Relaxed crystal structures

Ga2AlN3 (Imm2), relaxed in HSE06:
{"group": "Imm2", "cell": {"a": 3.15, "b": 9.449, "c": 4.45}, "sites": [["Ga", "4d", 0, 0.3341, 0], ["Al", "2a", 0, 0, 0.0007], ["N", "2b", 0, 0.5, 0.7377], ["N", "4d", 0, 0.1628, 0.7563]]}

Ga2AlN3 (Cmc21), relaxed in HSE06:
{"group": "Cmc2_1", "cell": {"a": 9.47, "b": 5.465, "c": 5.116}, "sites": [["Ga", "8b", 0.1656, 0.3321, 0], ["Al", "4a", 0, 0.1647, 0.4998], ["N", "8b", 0.1627, 0.3294, 0.3821], ["N", "4a", 0, 0.1584, 0.8701]]}

GaAlAsP (R3m), relaxed in HSE06:
{"group": "R3m", "cell": {"a": 3.942, "c": 19.314}, "sites": [["Ga", "3a", 0, 0, 0], ["Al", "3a", 0, 0, 0.4954], ["As", "3a", 0, 0, 0.8727], ["P", "3a", 0, 0, 0.3728]]}

GaAlAs2 (R3m), relaxed in HSE06:
{"group": "R3m", "cell": {"a": 4.018, "c": 19.682}, "sites": [["Ga", "3a", 0, 0, 0], ["Al", "3a", 0, 0, 0.4996], ["As", "3a", 0, 0, 0.1251], ["As", "3a", 0, 0, 0.6246]]}

GaAlN2 (Pna21), relaxed in HSE06:
{"group": "Pna2_1", "cell": {"a": 5.444, "b": 6.283, "c": 5.084}, "sites": [["Ga", "4a", 0.0848, 0.6248, 0], ["Al", "4a", 0.0821, 0.1251, -0.0003], ["N", "4a", 0.0782, 0.1197, 0.372], ["N", "4a", 0.0884, 0.6305, 0.3852]]}

Ga2AlTe3 (C2/m), relaxed in HSE06:
{"group": "C2/m", "cell": {"a": 18.987, "b": 4.112, "c": 11.165, "beta": 110.87}, "sites": [["Ga", "4i", 0.0618, 0, 0.087], ["Ga", "4i", 0.3543, 0, 0.5887], ["Al", "4i", 0.2613, 0, 0.6983], ["Te", "4i", 0.05, 0, 0.3186], ["Te", "4i", 0.3328, 0, 0.3377], ["Te", "4i", 0.3531, 0, 0.9398]]}

Ga2AlTe3 (C2/m), relaxed in r2SCAN:
{"group": "C2/m", "cell": {"a": 18.406, "b": 4.109, "c": 10.926, "beta": 108.77}, "sites": [["Ga", "4i", 0.0619, 0, 0.0855], ["Ga", "4i", 0.3564, 0, 0.5889], ["Al", "4i", 0.2595, 0, 0.7016], ["Te", "4i", 0.0462, 0, 0.3207], ["Te", "4i", 0.337, 0, 0.3343], ["Te", "4i", 0.3504, 0, 0.945]]}
